Relaxed surfaces of Zr4NbB8TlHgCd (P3m1)

Miller indices refer to the conventional cell with roughly a = 3.2 Å, c = 24.6 Å. A slab's termination, or an adsorbate's site, needn't be the most stable one. Unless it was free, the lattice is the bulk crystal's, which may come from another functional.

A (0001) slab (8 B, 1 Cd, 1 Hg, 1 Nb, 1 Tl and 4 Zr atoms), relaxed in r2SCAN with the first 12 atoms held:
16
Lattice="3.1773 0 0 -1.5886 2.7516 0 0 0 36.7303" pbc="T T F"
Nb 0 0 12.752
B 1.589 0.917 14.29
B 0 1.834 14.287
Zr 0 0 16.066
B 1.589 0.917 17.845
B 0 1.834 17.846
Zr 0 0 19.623
B 1.589 0.917 21.399
B 0 1.834 21.401
Zr 0 0 23.175
B 1.589 0.917 24.952
B 0 1.834 24.954
Hg 1.589 0.917 7.428
Cd 1.589 0.917 10.371
Zr 0 0 26.65
Tl 1.589 0.917 29.298

A (11-20) slab (56 B, 7 Cd, 7 Hg, 7 Nb, 7 Tl and 28 Zr atoms), relaxed in r2SCAN:
112
Lattice="5.5032 0 0 0 24.6797 0 0 0 24.5319" pbc="T T F"
Tl 3.755 9.501 6.988
Hg 3.628 12.507 7.188
Zr 5.5 6.699 7.306
Zr 5.5 0.009 7.442
Zr 5.5 3.479 7.459
B 1.865 5.279 7.538
B 3.636 5.271 7.549
Zr 0.001 21.172 7.476
B 1.891 1.769 7.601
B 3.611 1.77 7.6
B 1.833 19.298 7.596
B 3.673 19.307 7.602
B 1.89 22.9 7.6
B 3.614 22.898 7.601
Nb 5.494 17.922 7.677
Cd 3.831 15.369 7.761
Tl 0.943 9.517 8.577
Hg 0.814 12.493 8.722
Zr 2.754 6.986 8.987
Zr 2.752 0.002 9.067
B 0.903 1.756 9.074
B 4.6 1.757 9.075
Zr 2.751 3.543 9.063
B 0.907 5.278 9.066
B 4.596 5.284 9.07
Cd 1.052 15.36 9.089
Nb 2.759 17.862 9.103
B 0.918 19.444 9.131
B 4.59 19.451 9.134
Zr 2.753 21.14 9.053
B 0.902 22.938 9.069
B 4.603 22.937 9.07
Tl 3.598 9.64 10.445
Hg 3.496 12.557 10.525
Zr 0.001 7.039 10.612
Zr 0.001 0.015 10.673
B 1.831 1.783 10.685
B 3.673 1.781 10.685
Zr 0.001 3.561 10.682
B 1.837 5.363 10.669
B 3.672 5.356 10.67
Nb 0.006 17.839 10.652
B 1.829 19.383 10.699
B 3.682 19.38 10.699
Zr 0.002 21.164 10.686
B 1.833 22.931 10.682
B 3.673 22.928 10.682
Cd 3.743 15.401 10.783
Zr 2.753 0.019 12.266
B 0.921 1.781 12.266
B 4.583 1.783 12.266
Zr 2.753 3.582 12.266
B 0.92 5.366 12.266
B 4.591 5.374 12.266
Zr 2.755 7.082 12.266
Tl 0.825 9.654 12.266
Hg 0.723 12.569 12.266
Cd 0.966 15.414 12.266
Nb 2.74 17.827 12.266
B 0.918 19.383 12.266
B 4.589 19.377 12.266
Zr 2.755 21.145 12.266
B 0.923 22.937 12.266
B 4.582 22.939 12.266
Cd 3.743 15.401 13.749
B 1.831 1.783 13.847
B 3.673 1.781 13.847
Zr 0.001 3.561 13.85
B 1.829 19.383 13.833
B 3.682 19.38 13.833
Zr 0.002 21.164 13.845
Zr 0.001 0.015 13.859
B 1.837 5.363 13.863
B 3.672 5.356 13.862
Zr 0.001 7.039 13.92
Nb 0.006 17.839 13.88
B 1.833 22.931 13.85
B 3.673 22.928 13.85
Hg 3.496 12.557 14.007
Tl 3.598 9.64 14.087
Cd 1.052 15.36 15.443
Nb 2.759 17.862 15.429
B 0.918 19.444 15.401
B 4.59 19.451 15.398
Zr 2.752 0.002 15.465
B 0.903 1.756 15.458
B 4.6 1.757 15.457
Zr 2.751 3.543 15.468
B 0.907 5.278 15.466
B 4.596 5.284 15.462
Zr 2.754 6.986 15.545
Zr 2.753 21.14 15.479
B 0.902 22.938 15.463
B 4.603 22.937 15.462
Hg 0.814 12.493 15.81
Tl 0.943 9.517 15.955
Cd 3.831 15.369 16.771
B 1.891 1.769 16.931
B 3.611 1.77 16.932
Nb 5.494 17.922 16.855
B 1.833 19.298 16.936
B 3.673 19.307 16.93
B 1.89 22.9 16.932
B 3.614 22.898 16.931
B 1.865 5.279 16.994
B 3.636 5.271 16.983
Zr 5.5 0.009 17.09
Zr 5.5 3.479 17.073
Zr 0.001 21.172 17.055
Zr 5.5 6.699 17.226
Hg 3.628 12.507 17.344
Tl 3.755 9.501 17.544

A (11-25) slab (56 B, 7 Cd, 7 Hg, 7 Nb, 7 Tl and 28 Zr atoms), relaxed in r2SCAN with the first 55 atoms held:
112
Lattice="5.5032 0 0 2.7516 25.9265 0 0 0 28.4301" pbc="T T F"
B 4.586 24.695 11.759
B 6.42 24.694 11.758
Zr 2.752 4.258 11.857
Hg 3.669 10.003 12.037
Nb 2.752 15.489 12.134
B 3.669 20.824 12.182
B 7.338 20.825 12.182
Zr 5.503 0.457 12.302
Tl 0.917 6.709 12.645
B 4.586 16.951 12.604
B 6.42 16.953 12.605
Zr 5.503 22.517 12.727
B 3.669 2.149 12.847
B 1.834 2.151 12.848
Cd 3.669 12.733 12.916
Zr 2.752 18.644 13.149
B 3.669 24.207 13.271
B 7.338 24.209 13.271
Zr 5.503 3.771 13.369
Hg 6.42 9.516 13.549
Nb 5.503 15.003 13.646
B 4.586 20.338 13.694
B 6.42 20.337 13.694
Zr 5.503 25.897 13.815
B 1.834 16.464 14.116
B 3.669 16.466 14.117
Tl 3.669 6.222 14.158
Zr 2.752 22.03 14.239
B 0.917 1.662 14.359
B 4.586 1.665 14.36
Cd 6.42 12.246 14.428
Zr 5.503 18.157 14.661
B 4.586 23.722 14.783
B 6.42 23.72 14.783
Zr 2.752 3.284 14.881
Hg 3.669 9.029 15.061
Nb 2.752 14.516 15.158
B 3.669 19.85 15.206
B 7.338 19.851 15.206
Zr 2.752 25.41 15.327
B 4.586 15.977 15.629
B 6.42 15.979 15.629
Tl 0.917 5.735 15.67
Zr 5.503 21.543 15.751
B 1.834 1.178 15.872
B 3.669 1.176 15.871
Cd 3.669 11.76 15.94
Zr 2.752 17.671 16.174
B 3.669 23.234 16.295
B 7.338 23.235 16.296
Zr 5.503 2.798 16.393
Hg 0.917 8.543 16.574
Nb 5.503 14.029 16.67
B 4.586 19.364 16.719
B 6.42 19.363 16.718
Hg 6.225 11.586 7.439
Nb 5.535 17.023 7.817
B 3.668 18.332 8.14
B 7.336 18.339 8.141
Cd 6.581 14.195 8.537
Zr 5.506 20.18 8.608
Hg 3.559 10.987 8.934
Nb 2.77 16.534 9.189
B 3.617 21.768 9.246
B 7.393 21.77 9.249
B 4.592 18.028 9.645
B 6.427 18.022 9.655
Zr 5.501 23.537 9.664
Cd 3.779 13.714 9.909
Zr 2.756 19.646 10.092
Hg 6.373 10.352 10.401
B 3.611 25.165 10.353
B 7.393 25.163 10.354
Nb 5.493 16.012 10.592
B 4.602 21.349 10.66
B 6.406 21.351 10.66
Zr 2.752 0.969 10.768
Tl 3.59 7.28 10.874
B 3.682 17.468 11.13
B 7.335 17.462 11.123
Zr 2.752 23.017 11.19
B 0.877 2.666 11.449
B 4.616 2.674 11.435
Cd 6.431 13.189 11.454
Zr 5.505 19.157 11.657
Zr 5.504 24.891 16.833
B 1.836 15.425 17.045
B 3.656 15.426 17.031
Cd 6.387 11.251 17.223
Zr 2.751 21.025 17.274
B 0.91 0.653 17.391
B 4.585 0.663 17.394
Tl 3.593 5.112 17.491
Zr 5.503 17.169 17.704
B 4.598 22.69 17.81
B 6.408 22.689 17.81
Zr 2.734 2.196 17.95
B 3.612 18.872 18.112
B 7.391 18.872 18.114
Zr 2.751 24.373 18.372
Zr 5.501 20.514 18.815
B 1.84 0.083 18.893
B 3.66 0.083 18.892
Tl 0.796 4.636 19.11
B 3.615 22.238 19.221
B 7.39 22.237 19.22
Zr 5.504 1.698 19.468
Zr 5.503 23.802 19.877
B 3.631 25.567 20.345
B 7.372 25.566 20.348
Tl 3.388 3.883 20.71
Zr 2.759 0.901 20.99

A (11-24) slab (56 B, 7 Cd, 7 Hg, 7 Nb, 7 Tl and 28 Zr atoms), relaxed in r2SCAN with the first 49 atoms held:
112
Lattice="5.5032 0 0 0 25.4847 0 0 0 27.6977" pbc="T T F"
Cd 0.917 13.746 11.521
Zr 2.752 1.456 11.637
Tl 3.669 7.716 11.609
B 1.834 21.384 11.847
B 3.669 21.383 11.847
B 0.917 3.177 12.08
B 4.586 3.179 12.081
Nb 2.752 16.055 12.115
Hg 3.669 10.572 12.344
Zr 0 23.105 12.29
Zr 2.752 4.827 12.505
B 0.917 17.544 12.499
B 4.586 17.542 12.498
B 1.834 24.826 12.733
B 3.669 24.825 12.733
Zr 2.752 19.264 12.942
Tl 0.917 7.32 13.147
Cd 3.669 13.35 13.059
Zr 0 1.059 13.176
B 0.917 20.987 13.385
B 4.586 20.988 13.385
B 1.834 2.783 13.619
B 3.669 2.78 13.619
Nb 0 15.659 13.654
Zr 2.752 22.709 13.829
Hg 0.917 10.176 13.883
Zr 0 4.431 14.044
B 1.834 17.146 14.037
B 3.669 17.148 14.037
B 0.917 24.429 14.272
B 4.586 24.43 14.272
Zr 0 18.868 14.48
Cd 0.917 12.954 14.598
Zr 2.752 0.663 14.714
Tl 3.669 6.924 14.686
B 1.834 20.591 14.924
B 3.669 20.59 14.924
B 0.917 2.384 15.157
B 4.586 2.387 15.158
Nb 2.752 15.263 15.192
Hg 3.669 9.78 15.421
Zr 0 22.313 15.367
Zr 2.752 4.035 15.582
B 4.586 16.749 15.575
B 0.917 16.751 15.576
B 1.834 24.034 15.81
B 3.669 24.033 15.81
Zr 2.752 18.472 16.019
Cd 3.669 12.558 16.136
Hg 0.808 11.879 7.559
Nb 0.027 17.324 7.719
B 1.829 18.661 7.964
B 3.665 18.654 7.96
Zr 0 20.522 8.316
Cd 1.078 14.551 8.573
B 3.617 22.149 8.859
B 1.887 22.152 8.863
Hg 3.638 11.335 9.09
Nb 2.763 16.917 9.113
Zr 5.501 23.923 9.166
B 0.92 18.435 9.491
B 4.587 18.441 9.48
B 1.894 0.118 9.761
B 3.608 0.119 9.76
Tl 0.849 8.15 9.833
Zr 2.753 20.083 9.83
Cd 3.769 14.148 9.963
Zr 5.502 1.832 10.067
B 0.902 21.813 10.297
B 4.601 21.812 10.297
Nb 5.485 16.492 10.542
B 1.869 3.564 10.618
B 3.628 3.562 10.623
Hg 0.925 11.006 10.647
Zr 2.751 23.508 10.726
Zr 5.496 5.028 10.768
B 1.829 17.962 10.989
B 3.677 17.973 10.996
B 0.902 25.212 11.174
B 4.6 25.212 11.175
Zr 0.001 19.685 11.423
Zr 0.001 0.237 16.246
B 0.9 20.193 16.48
B 4.601 20.192 16.478
Tl 0.872 6.436 16.578
B 1.833 1.967 16.708
B 3.664 1.956 16.707
Nb 0.003 14.957 16.675
Zr 2.751 21.886 16.918
B 1.843 16.305 17.019
B 3.656 16.306 17.01
Zr 5.491 3.543 17.177
Hg 1.03 9.261 17.248
Cd 0.861 12.055 17.364
B 0.905 23.58 17.353
B 4.598 23.582 17.352
Zr 0 18.071 17.579
Zr 2.75 25.292 17.812
B 1.89 19.788 17.888
B 3.61 19.789 17.887
B 0.907 1.473 18.236
B 4.59 1.476 18.238
Tl 3.573 6.018 18.259
Zr 5.499 21.477 18.494
Zr 2.754 3.112 18.719
B 1.886 23.211 18.787
B 3.615 23.212 18.79
Zr 5.501 24.811 19.349
B 1.867 1.108 19.711
B 3.627 1.109 19.713
Tl 0.645 5.326 19.868
Zr 0.004 2.389 20.293

A (11-21) slab (56 B, 7 Cd, 7 Hg, 7 Nb, 7 Tl and 28 Zr atoms), relaxed in r2SCAN with the first 42 atoms held:
112
Lattice="5.5032 0 0 2.7516 24.7308 0 0 0 25.9322" pbc="T T F"
Cd 6.42 15.084 11.044
Nb 2.752 17.463 11.198
B 4.586 18.995 11.296
B 6.42 18.997 11.296
Zr 2.752 20.77 11.41
B 4.586 22.546 11.525
B 6.42 22.545 11.525
Zr 2.752 24.32 11.639
B 1.834 1.363 11.753
B 3.669 1.361 11.753
Zr 5.503 3.133 11.867
B 1.834 4.909 11.981
B 3.669 4.906 11.981
Zr 5.503 6.607 12.091
Tl 3.669 9.176 12.256
Hg 3.669 12.119 12.446
Cd 3.669 14.982 12.63
Nb 5.503 17.361 12.783
B 3.669 18.895 12.882
B 7.338 18.893 12.882
Zr 5.503 20.668 12.996
B 3.669 22.443 13.11
B 7.338 22.444 13.11
Zr 5.503 24.218 13.224
B 0.917 1.259 13.338
B 4.586 1.261 13.339
Zr 2.752 3.031 13.452
B 0.917 4.804 13.567
B 4.586 4.807 13.567
Zr 2.752 6.505 13.676
Tl 6.42 9.074 13.841
Hg 6.42 12.017 14.031
Cd 6.42 14.88 14.215
Nb 2.752 17.259 14.368
B 4.586 18.791 14.467
B 6.42 18.793 14.467
Zr 2.752 20.566 14.581
B 4.586 22.342 14.696
B 6.42 22.341 14.695
Zr 2.752 24.116 14.81
B 1.834 1.158 14.924
B 3.669 1.157 14.924
Tl 6.492 9.438 7.038
Hg 6.482 12.46 7.377
Cd 6.566 15.268 8.052
Nb 2.74 17.765 8.18
B 4.582 19.138 8.202
B 6.421 19.144 8.211
Zr 2.749 21.011 8.213
Zr 2.747 24.522 8.414
B 4.64 22.726 8.452
B 6.365 22.726 8.453
Tl 3.693 9.254 8.609
B 1.893 1.543 8.682
B 3.608 1.547 8.682
Zr 5.501 3.281 8.653
Zr 5.501 6.523 8.719
B 1.862 5.068 8.862
B 3.635 5.066 8.866
Hg 3.673 12.262 8.871
Cd 3.763 15.126 9.41
Nb 5.498 17.602 9.605
B 3.663 19.167 9.748
B 7.337 19.169 9.752
Zr 5.502 20.872 9.785
B 3.653 22.665 9.921
B 7.353 22.664 9.922
Zr 5.502 24.412 10.032
B 0.902 1.437 10.147
B 4.599 1.438 10.148
Zr 2.751 3.226 10.254
B 0.906 4.964 10.383
B 4.596 4.97 10.385
Zr 2.755 6.677 10.423
Tl 6.37 9.211 10.377
Hg 6.366 12.185 10.656
Zr 5.505 2.908 15.037
B 1.835 4.696 15.162
B 3.67 4.689 15.161
Zr 5.495 6.362 15.322
Cd 3.757 14.733 15.807
Tl 3.658 8.959 15.856
Hg 3.605 11.893 15.941
Nb 5.51 17.183 15.967
B 3.664 18.753 16.023
B 7.339 18.763 16.021
Zr 5.501 20.451 16.207
B 3.652 22.249 16.301
B 7.353 22.248 16.3
Zr 5.502 23.993 16.414
B 0.904 1.011 16.524
B 4.599 1.012 16.524
Zr 2.754 2.789 16.655
B 0.912 4.51 16.751
B 4.597 4.515 16.754
Zr 2.758 6.208 16.916
Cd 6.543 14.589 17.202
Nb 2.729 17.155 17.39
Tl 6.359 8.685 17.533
Hg 6.355 11.693 17.484
B 6.418 18.537 17.547
B 4.577 18.522 17.551
Zr 2.75 20.383 17.781
B 4.641 22.119 17.765
B 6.362 22.119 17.764
B 1.89 0.924 18
B 3.612 0.926 18
Zr 2.748 23.893 18.038
Zr 5.504 2.618 18.247
B 1.868 4.431 18.28
B 3.639 4.435 18.276
Zr 5.524 5.82 18.573

A (11-21) slab (56 B, 7 Cd, 7 Hg, 7 Nb, 7 Tl and 28 Zr atoms), relaxed in r2SCAN with the first 44 atoms held:
112
Lattice="5.5032 0 0 2.7516 24.7308 0 0 0 25.9081" pbc="T T F"
Nb 2.752 17.463 11.008
B 4.586 18.995 11.107
B 6.42 18.997 11.107
Zr 2.752 20.77 11.221
B 4.586 22.546 11.335
B 6.42 22.545 11.335
Zr 2.752 24.32 11.45
B 1.834 1.363 11.564
B 3.669 1.361 11.564
Zr 5.503 3.133 11.678
B 1.834 4.909 11.792
B 3.669 4.906 11.792
Zr 5.503 6.607 11.901
Tl 3.669 9.176 12.067
Hg 3.669 12.119 12.256
Cd 3.669 14.982 12.44
Nb 5.503 17.361 12.593
B 3.669 18.895 12.692
B 7.338 18.893 12.692
Zr 5.503 20.668 12.806
B 3.669 22.443 12.921
B 7.338 22.444 12.921
Zr 5.503 24.218 13.035
B 0.917 1.259 13.149
B 4.586 1.261 13.149
Zr 2.752 3.031 13.263
B 0.917 4.804 13.377
B 4.586 4.807 13.377
Zr 2.752 6.505 13.487
Tl 6.42 9.074 13.652
Hg 6.42 12.017 13.841
Cd 6.42 14.88 14.026
Nb 2.752 17.259 14.179
B 4.586 18.791 14.277
B 6.42 18.793 14.278
Zr 2.752 20.566 14.392
B 4.586 22.342 14.506
B 6.42 22.341 14.506
Zr 2.752 24.116 14.62
B 1.834 1.158 14.734
B 3.669 1.157 14.734
Zr 5.503 2.929 14.848
B 1.834 4.705 14.963
B 3.669 4.702 14.963
Hg 6.231 12.456 7.168
Cd 6.598 15.243 7.958
Nb 2.744 17.744 7.999
B 4.587 19.119 8.021
B 6.425 19.127 8.025
Zr 2.753 20.998 8.026
Zr 2.748 24.519 8.224
B 4.641 22.721 8.263
B 6.365 22.72 8.264
B 1.893 1.542 8.493
B 3.608 1.544 8.493
Zr 5.5 3.276 8.466
Tl 3.799 9.301 8.489
Zr 5.494 6.51 8.556
B 1.863 5.072 8.673
B 3.636 5.063 8.681
Hg 3.494 12.273 8.69
Cd 3.781 15.113 9.28
Nb 5.511 17.584 9.431
B 3.667 19.155 9.562
B 7.341 19.162 9.564
Zr 5.504 20.864 9.593
B 3.653 22.661 9.731
B 7.354 22.66 9.732
Zr 5.502 24.409 9.84
B 0.902 1.435 9.958
B 4.6 1.436 9.959
Zr 2.75 3.224 10.063
Tl 6.518 9.245 10.063
B 0.906 4.961 10.197
B 4.596 4.964 10.202
Zr 2.76 6.676 10.245
Hg 6.275 12.159 10.435
Cd 6.473 14.994 10.973
Zr 5.498 6.371 15.15
Tl 3.658 8.967 15.513
Cd 3.748 14.739 15.604
Hg 3.612 11.899 15.731
Nb 5.51 17.184 15.779
B 3.665 18.754 15.835
B 7.339 18.763 15.831
Zr 5.502 20.452 16.017
B 3.652 22.248 16.111
B 7.353 22.247 16.11
Zr 5.502 23.992 16.223
B 0.903 1.01 16.331
B 4.6 1.012 16.331
Zr 2.754 2.785 16.459
B 0.907 4.511 16.567
B 4.596 4.521 16.573
Zr 2.737 6.203 16.75
Cd 6.527 14.614 17.023
Nb 2.733 17.16 17.206
Tl 0.991 8.768 17.342
Hg 6.36 11.765 17.32
B 4.579 18.526 17.364
B 6.422 18.541 17.357
Zr 2.751 20.386 17.593
B 4.64 22.119 17.576
B 6.364 22.118 17.575
B 1.891 0.921 17.803
B 3.612 0.924 17.807
Zr 2.748 23.89 17.845
Zr 5.502 2.606 18.059
B 1.872 4.394 18.082
B 3.64 4.408 18.088
Zr 5.538 5.795 18.443
Tl 3.832 8.332 18.801

A (11-22) slab (56 B, 7 Cd, 7 Hg, 7 Nb, 7 Tl and 28 Zr atoms), relaxed in r2SCAN with the first 42 atoms held:
112
Lattice="5.5032 0 0 0 24.8834 0 0 0 26.2292" pbc="T T F"
Zr 0 20.541 11.074
Tl 0.917 8.917 11.18
B 1.834 22.306 11.302
B 3.669 22.305 11.302
Zr 0 24.069 11.529
Hg 0.917 11.842 11.556
B 1.834 0.949 11.756
B 3.669 0.947 11.755
Cd 0.917 14.687 11.923
Zr 0 2.708 11.982
B 1.834 4.473 12.209
B 3.669 4.47 12.209
Nb 2.752 17.051 12.227
Zr 0 6.161 12.427
B 0.917 18.576 12.423
B 4.586 18.574 12.423
Zr 2.752 20.338 12.65
Tl 3.669 8.714 12.755
B 0.917 22.102 12.877
B 4.586 22.103 12.877
Hg 3.669 11.639 13.132
Zr 2.752 23.866 13.104
B 0.917 0.744 13.331
B 4.586 0.746 13.331
Cd 3.669 14.484 13.498
Zr 2.752 2.505 13.558
B 0.917 4.268 13.785
B 4.586 4.27 13.785
Nb 0 16.849 13.803
Zr 2.752 5.958 14.002
B 1.834 18.371 13.999
B 3.669 18.373 13.999
Zr 0 20.135 14.226
Tl 0.917 8.511 14.331
B 1.834 21.9 14.453
B 3.669 21.899 14.453
Hg 0.917 11.436 14.708
Zr 0 23.664 14.68
B 1.834 0.543 14.907
B 3.669 0.541 14.907
Zr 0 2.302 15.133
Cd 0.917 14.281 15.074
Nb 0.021 17.74 7.714
Tl 1.062 9.27 7.795
B 1.824 19.104 7.781
B 3.665 19.095 7.775
Zr 5.502 20.997 7.899
Hg 1.07 12.262 8.232
B 1.887 22.685 8.245
B 3.617 22.681 8.242
Zr 5.502 24.48 8.323
B 1.893 1.327 8.702
B 3.61 1.329 8.701
Zr 5.502 3.065 8.784
Cd 1.083 15.054 8.905
B 1.863 4.834 9.109
B 3.639 4.834 9.112
Zr 0.002 6.305 9.071
Nb 2.758 17.521 9.139
Tl 3.761 9.028 9.28
B 0.919 19.07 9.325
B 4.584 19.075 9.313
Zr 2.752 20.751 9.46
Hg 3.752 11.998 9.686
B 0.901 22.528 9.71
B 4.602 22.528 9.71
Zr 2.752 24.264 9.926
B 0.903 1.128 10.158
B 4.601 1.128 10.158
Cd 3.788 14.838 10.266
Zr 2.753 2.903 10.377
B 0.907 4.631 10.619
B 4.597 4.637 10.621
Nb 5.487 17.271 10.615
Zr 2.753 6.339 10.765
B 1.828 18.795 10.871
B 3.676 18.805 10.875
B 1.837 4.064 15.372
B 3.671 4.057 15.37
Nb 2.758 16.682 15.41
B 0.914 18.23 15.549
Zr 5.494 5.722 15.636
B 4.59 18.23 15.55
Zr 2.751 19.921 15.842
B 4.601 21.705 16.05
B 0.901 21.705 16.051
Tl 3.615 8.324 16.34
Zr 2.751 23.443 16.274
B 0.905 0.298 16.493
B 4.6 0.299 16.493
Zr 2.755 2.065 16.736
Hg 3.548 11.271 16.69
Cd 3.467 14.156 16.771
B 0.913 3.778 16.946
B 4.599 3.781 16.949
Nb 5.5 16.539 16.86
B 1.824 17.931 17.061
B 3.671 17.934 17.057
Zr 2.767 5.459 17.22
Zr 5.502 19.74 17.408
B 1.891 21.488 17.501
B 3.61 21.488 17.501
Cd 0.625 13.582 17.882
Zr 5.501 23.239 17.888
B 1.89 0.118 17.961
B 3.613 0.118 17.961
Tl 0.82 7.832 18.003
Hg 0.787 10.749 18.187
Zr 0.002 1.791 18.316
B 1.87 3.597 18.465
B 3.639 3.599 18.463
Zr 0.022 4.954 18.857

A (11-23) slab (56 B, 7 Cd, 7 Hg, 7 Nb, 7 Tl and 28 Zr atoms), relaxed in r2SCAN with the first 45 atoms held:
112
Lattice="5.5032 0 0 2.7516 25.1357 0 0 0 26.9952" pbc="T T F"
B 1.834 4.026 11.373
B 3.669 4.024 11.373
B 3.669 21.88 11.585
B 7.338 21.881 11.585
Zr 5.503 5.697 11.696
Cd 6.42 14.238 11.727
Zr 5.503 23.627 11.922
Tl 3.669 8.225 12.184
Nb 2.752 16.579 12.179
B 0.917 0.235 12.259
B 4.586 0.236 12.259
B 4.586 18.086 12.471
B 6.42 18.088 12.471
Zr 2.752 1.978 12.596
Hg 3.669 11.121 12.743
Zr 2.752 19.833 12.808
B 0.917 3.723 12.933
B 4.586 3.725 12.933
B 4.586 21.58 13.145
B 6.42 21.579 13.145
Zr 2.752 5.396 13.256
Cd 3.669 13.937 13.287
Zr 2.752 23.326 13.482
Tl 0.917 7.924 13.744
Nb 5.503 16.278 13.739
B 4.586 25.071 13.819
B 6.42 25.069 13.819
B 3.669 17.787 14.031
B 7.338 17.785 14.03
Zr 5.503 1.677 14.156
Hg 6.42 10.82 14.303
Zr 5.503 19.532 14.368
B 1.834 3.424 14.493
B 3.669 3.421 14.493
B 3.669 21.278 14.705
B 7.338 21.279 14.705
Zr 5.503 5.095 14.816
Cd 6.42 13.636 14.847
Zr 5.503 23.024 15.042
Tl 3.669 7.623 15.304
Nb 2.752 15.977 15.299
B 3.669 24.768 15.379
B 7.338 24.769 15.379
B 4.586 17.484 15.59
B 6.42 17.486 15.591
Nb 5.529 17.568 7.719
Hg 6.314 12.091 7.801
B 3.666 18.914 7.872
B 7.329 18.924 7.875
Zr 5.504 20.802 8.112
B 3.617 22.46 8.557
B 7.39 22.463 8.558
Cd 6.6 14.83 8.735
Tl 3.668 8.885 8.799
Zr 5.503 24.252 8.752
Nb 2.758 17.253 9.128
B 0.857 0.827 9.24
B 4.644 0.825 9.24
Hg 3.588 11.815 9.302
Zr 2.751 2.565 9.441
B 4.587 18.795 9.404
B 6.424 18.792 9.415
Zr 2.754 20.458 9.651
B 0.88 4.326 9.891
B 4.619 4.323 9.887
Zr 2.756 5.798 9.953
B 4.601 22.213 10.012
B 6.405 22.214 10.012
Cd 3.777 14.543 10.119
Tl 0.929 8.475 10.296
Zr 2.751 23.933 10.336
Nb 5.492 16.918 10.586
B 1.849 0.527 10.678
B 3.654 0.527 10.678
B 3.677 18.422 10.944
B 7.334 18.415 10.938
Zr 5.504 2.293 11.009
Hg 6.381 11.404 10.992
Zr 5.504 20.159 11.265
Zr 2.754 1.348 15.71
Zr 2.75 19.191 15.967
B 0.92 3.094 16.059
B 4.589 3.1 16.064
Hg 3.639 10.465 16.193
B 4.601 20.971 16.284
B 6.404 20.971 16.285
Zr 2.743 4.724 16.433
Cd 3.49 13.354 16.486
Zr 2.752 22.691 16.618
Nb 5.495 15.743 16.789
B 4.6 24.412 16.947
B 6.409 24.412 16.947
B 3.658 17.113 17.056
B 7.334 17.111 17.062
Zr 5.509 1.017 17.301
Tl 0.898 7.218 17.267
Zr 5.501 18.918 17.516
B 1.85 2.715 17.618
B 3.667 2.707 17.617
Cd 6.155 12.845 17.653
B 3.609 20.656 17.717
B 7.393 20.657 17.718
Hg 6.4 10.066 17.801
Zr 5.517 4.363 17.997
Zr 5.501 22.382 18.214
B 3.616 24.136 18.401
B 7.393 24.135 18.402
Zr 2.756 0.638 18.862
Tl 3.559 6.681 18.857
B 0.89 2.441 19.112
B 4.623 2.43 19.123
Zr 2.782 3.763 19.601

A (11-22) slab (56 B, 7 Cd, 7 Hg, 7 Nb, 7 Tl and 28 Zr atoms), relaxed in r2SCAN with the first 41 atoms held:
112
Lattice="5.5032 0 0 0 24.8834 0 0 0 25.9243" pbc="T T F"
Hg 0.917 11.842 11.028
Zr 0 24.069 11
B 1.834 0.949 11.227
B 3.669 0.947 11.227
Cd 0.917 14.687 11.394
Zr 0 2.708 11.454
B 1.834 4.473 11.681
B 3.669 4.47 11.681
Nb 2.752 17.051 11.699
Zr 0 6.161 11.898
B 0.917 18.576 11.895
B 4.586 18.574 11.895
Zr 2.752 20.338 12.122
Tl 3.669 8.714 12.227
B 0.917 22.102 12.349
B 4.586 22.103 12.349
Hg 3.669 11.639 12.604
Zr 2.752 23.866 12.576
B 0.917 0.744 12.803
B 4.586 0.746 12.803
Zr 2.752 2.505 13.029
Cd 3.669 14.484 12.97
B 0.917 4.268 13.256
B 4.586 4.27 13.257
Nb 0 16.849 13.274
Zr 2.752 5.958 13.474
B 1.834 18.371 13.47
B 3.669 18.373 13.47
Zr 0 20.135 13.697
Tl 0.917 8.511 13.803
B 1.834 21.9 13.925
B 3.669 21.899 13.924
Hg 0.917 11.436 14.179
Zr 0 23.664 14.152
B 1.834 0.543 14.378
B 3.669 0.541 14.378
Cd 0.917 14.281 14.545
Zr 0 2.302 14.605
B 1.834 4.067 14.832
B 3.669 4.065 14.832
Nb 2.752 16.646 14.85
Tl 1.004 9.281 7.059
Hg 1.055 12.248 7.674
Zr 0 24.575 7.837
B 1.974 22.727 7.857
B 3.529 22.728 7.856
B 1.876 1.349 8.167
B 3.626 1.35 8.168
Zr 5.501 3.078 8.251
Cd 1.073 15.026 8.437
Zr 5.503 6.307 8.533
B 1.861 4.843 8.58
B 3.638 4.842 8.585
Tl 3.712 9.023 8.61
Nb 2.737 17.5 8.733
B 0.91 18.91 8.842
B 4.587 18.904 8.834
Zr 2.75 20.69 8.916
Hg 3.759 11.981 9.117
B 0.891 22.529 9.136
B 4.611 22.529 9.137
Zr 2.752 24.328 9.432
B 4.599 1.149 9.647
B 0.904 1.15 9.646
Zr 2.752 2.918 9.846
Cd 3.777 14.816 9.764
B 0.907 4.64 10.092
B 4.597 4.646 10.094
Nb 0 17.281 10.123
Zr 2.756 6.344 10.237
Tl 0.88 8.896 10.379
B 1.829 18.826 10.379
B 3.67 18.819 10.375
Zr 5.501 20.538 10.494
B 1.844 22.31 10.763
B 3.66 22.311 10.762
B 0.923 18.194 15.024
B 4.583 18.19 15.024
Zr 5.494 5.717 15.107
Zr 2.752 19.938 15.231
B 0.915 21.713 15.522
B 4.589 21.714 15.522
Tl 3.657 8.276 15.816
Zr 2.752 23.425 15.774
B 0.906 0.307 15.96
B 4.598 0.308 15.961
Hg 3.621 11.205 16.077
Cd 3.769 14.054 16.148
Zr 2.754 2.054 16.214
B 0.911 3.78 16.412
B 4.597 3.785 16.416
Nb 0.018 16.511 16.473
B 3.666 18.04 16.556
B 1.835 18.058 16.557
Zr 2.756 5.461 16.694
Zr 5.499 19.765 16.869
B 1.881 21.418 17.016
B 3.623 21.419 17.016
B 1.877 0.094 17.44
B 3.624 0.094 17.438
Zr 0 23.28 17.359
Tl 0.859 7.898 17.467
Cd 1.04 13.827 17.519
Hg 0.871 10.91 17.601
Zr 0.001 1.794 17.785
Nb 2.724 16.362 17.822
B 1.867 3.597 17.934
B 3.639 3.603 17.929
B 0.916 17.824 18.089
B 4.574 17.804 18.086
Zr 0.021 4.97 18.31
Zr 2.748 19.468 18.338
